Relaxed surfaces of Mn2SiOs3 (Immm)

Miller indices refer to the conventional cell with roughly a = 4.2 Å, b = 12.6 Å, c = 5.9 Å. A slab's termination, or an adsorbate's site, needn't be the most stable one. Unless it was free, the lattice is the bulk crystal's, which may come from another functional.

A (100) slab with N added as an adsorbate (24 Mn, 1 N, 36 Os and 12 Si atoms, net moment 0.1 μB), relaxed in r2SCAN with the first 36 atoms held:
73
Lattice="6.0367 0 0 0 12.4911 0 0 0 24.7796" pbc="T T F"
Mn 0 0 5.617
Mn 3.018 0 5.708
Mn 0 4.269 5.816
Mn 0 8.222 5.816
Si 3.018 4.106 5.976
Os 1.659 6.246 6.047
Os 4.378 6.246 6.047
Si 3.018 8.385 5.976
Os 1.47 2.125 6.088
Os 4.566 2.125 6.088
Os 1.47 10.366 6.088
Os 4.566 10.366 6.088
Os 1.415 0 7.897
Os 4.622 0 7.897
Mn 3.018 2.003 8.044
Si 0 2.147 8.03
Mn 0 6.246 8.002
Si 0 10.344 8.03
Mn 3.018 10.488 8.044
Os 1.546 4.147 8.088
Os 4.491 4.147 8.088
Mn 3.018 6.246 8.069
Os 1.546 8.344 8.088
Os 4.491 8.344 8.088
Mn 0 0 9.994
Mn 3.018 0 9.985
Os 1.445 2.116 10.112
Os 4.591 2.116 10.112
Si 3.018 4.129 10.094
Mn 0 4.263 10.124
Mn 0 8.228 10.124
Si 3.018 8.362 10.094
Os 1.445 10.375 10.112
Os 4.591 10.375 10.112
Os 1.596 6.246 10.17
Os 4.44 6.246 10.17
Os 1.419 0.002 12.11
Os 4.615 0.002 12.108
Mn 3.02 10.508 12.149
Mn 3.013 1.984 12.161
Si 0.006 2.119 12.193
Os 1.575 4.133 12.168
Os 4.466 4.126 12.166
Os 1.579 8.361 12.172
Os 4.463 8.364 12.177
Si 0.002 10.372 12.188
Mn 3.027 6.248 12.276
Mn 6.033 6.25 12.287
Mn 6.029 0.009 14.216
Os 1.471 2.117 14.213
Os 4.561 2.103 14.194
Mn 6.035 4.255 14.23
Mn 0.009 8.254 14.232
Os 1.476 10.396 14.192
Os 4.56 10.395 14.186
Mn 3.012 0.006 14.263
Si 3.013 4.116 14.256
Os 1.605 6.246 14.345
Si 2.996 8.398 14.299
Os 4.433 6.255 14.381
Os 1.539 4.087 16.191
Os 4.492 4.119 16.191
Os 4.528 8.364 16.181
Os 1.382 12.486 16.227
Os 4.643 12.468 16.229
Si 6.019 2.102 16.317
Os 1.48 8.31 16.285
Si 0.022 10.367 16.276
Mn 3.04 1.973 16.476
Mn 2.986 10.466 16.463
Mn 5.957 6.186 16.603
Mn 3.091 6.232 16.713
N 1.482 6.795 17.463

A (100) slab with O added as an adsorbate (24 Mn, 1 O, 36 Os and 12 Si atoms, net moment 0.4 μB), relaxed in r2SCAN with the first 36 atoms held:
73
Lattice="6.0367 0 0 0 12.4911 0 0 0 24.7796" pbc="T T F"
Mn 0 0 5.617
Mn 3.018 0 5.708
Mn 0 4.269 5.816
Mn 0 8.222 5.816
Si 3.018 4.106 5.976
Os 1.659 6.246 6.047
Os 4.378 6.246 6.047
Si 3.018 8.385 5.976
Os 1.47 2.125 6.088
Os 4.566 2.125 6.088
Os 1.47 10.366 6.088
Os 4.566 10.366 6.088
Os 1.415 0 7.897
Os 4.622 0 7.897
Mn 3.018 2.003 8.044
Si 0 2.147 8.03
Mn 0 6.246 8.002
Si 0 10.344 8.03
Mn 3.018 10.488 8.044
Os 1.546 4.147 8.088
Os 4.491 4.147 8.088
Mn 3.018 6.246 8.069
Os 1.546 8.344 8.088
Os 4.491 8.344 8.088
Mn 0 0 9.994
Mn 3.018 0 9.985
Os 1.445 2.116 10.112
Os 4.591 2.116 10.112
Si 3.018 4.129 10.094
Mn 0 4.263 10.124
Mn 0 8.228 10.124
Si 3.018 8.362 10.094
Os 1.445 10.375 10.112
Os 4.591 10.375 10.112
Os 1.596 6.246 10.17
Os 4.44 6.246 10.17
Os 1.419 0.004 12.107
Os 4.614 0.003 12.108
Mn 3.018 10.509 12.148
Mn 3.012 1.985 12.161
Si 0.005 2.12 12.188
Os 1.571 4.136 12.168
Os 4.465 4.125 12.163
Os 1.578 8.358 12.171
Os 4.464 8.366 12.177
Si 0.006 10.375 12.183
Mn 3.034 6.248 12.283
Mn 6.03 6.25 12.289
Mn 6.035 0.012 14.212
Os 1.464 2.111 14.206
Os 4.563 2.104 14.194
Si 3.015 4.125 14.243
Mn 6.031 4.259 14.235
Mn 0.013 8.259 14.227
Os 1.475 10.398 14.19
Os 4.564 10.4 14.179
Mn 3.012 0.007 14.264
Si 2.99 8.408 14.296
Os 1.599 6.255 14.353
Os 4.437 6.263 14.409
Os 1.551 4.06 16.176
Os 4.478 4.119 16.187
Os 4.526 8.365 16.173
Os 1.371 12.481 16.23
Os 4.652 12.468 16.226
Si 6.012 2.109 16.322
Os 1.485 8.35 16.252
Si 0.013 10.365 16.266
Mn 3.012 10.477 16.444
Mn 3.044 1.964 16.467
Mn 6.015 6.196 16.621
Mn 3.023 6.247 16.709
O 1.463 6.895 17.63

A (100) slab (24 Mn, 36 Os and 12 Si atoms), relaxed in r2SCAN with the first 36 atoms held:
72
Lattice="6.0367 0 0 0 12.4911 0 0 0 24.7796" pbc="T T F"
Mn 0 0 5.617
Mn 3.018 0 5.708
Mn 0 4.269 5.816
Mn 0 8.222 5.816
Si 3.018 4.106 5.976
Os 1.659 6.246 6.047
Os 4.378 6.246 6.047
Si 3.018 8.385 5.976
Os 1.47 2.125 6.088
Os 4.566 2.125 6.088
Os 1.47 10.366 6.088
Os 4.566 10.366 6.088
Os 1.415 0 7.897
Os 4.622 0 7.897
Mn 3.018 2.003 8.044
Si 0 2.147 8.03
Mn 0 6.246 8.002
Si 0 10.344 8.03
Mn 3.018 10.488 8.044
Os 1.546 4.147 8.088
Os 4.491 4.147 8.088
Mn 3.018 6.246 8.069
Os 1.546 8.344 8.088
Os 4.491 8.344 8.088
Mn 0 0 9.994
Mn 3.018 0 9.985
Os 1.445 2.116 10.112
Os 4.591 2.116 10.112
Si 3.018 4.129 10.094
Mn 0 4.263 10.124
Mn 0 8.228 10.124
Si 3.018 8.362 10.094
Os 1.445 10.375 10.112
Os 4.591 10.375 10.112
Os 1.596 6.246 10.17
Os 4.44 6.246 10.17
Os 1.422 0.003 12.109
Os 4.614 0.003 12.109
Mn 3.018 1.986 12.155
Si 0 2.12 12.185
Os 1.574 4.132 12.168
Os 4.463 4.132 12.168
Os 1.573 8.365 12.168
Os 4.464 8.365 12.168
Si 0 10.377 12.186
Mn 3.018 10.51 12.155
Mn 0 6.248 12.293
Mn 3.019 6.249 12.286
Mn 6.036 0.005 14.211
Os 1.471 2.103 14.191
Os 4.566 2.103 14.191
Mn 0 4.248 14.235
Mn 0.001 8.253 14.235
Si 3.018 8.398 14.249
Os 1.472 10.398 14.191
Os 4.565 10.397 14.191
Mn 3.018 0.004 14.277
Si 3.017 4.101 14.251
Os 1.602 6.25 14.381
Os 4.434 6.251 14.383
Os 1.361 0.005 16.233
Os 4.677 0.006 16.233
Os 1.547 4.125 16.191
Os 4.489 4.125 16.191
Os 1.549 8.376 16.193
Os 4.488 8.375 16.191
Si 0.001 2.145 16.304
Si -0.001 10.355 16.303
Mn 3.018 1.984 16.461
Mn 3.018 10.52 16.463
Mn 0.001 6.251 16.573
Mn 3.018 6.251 16.661
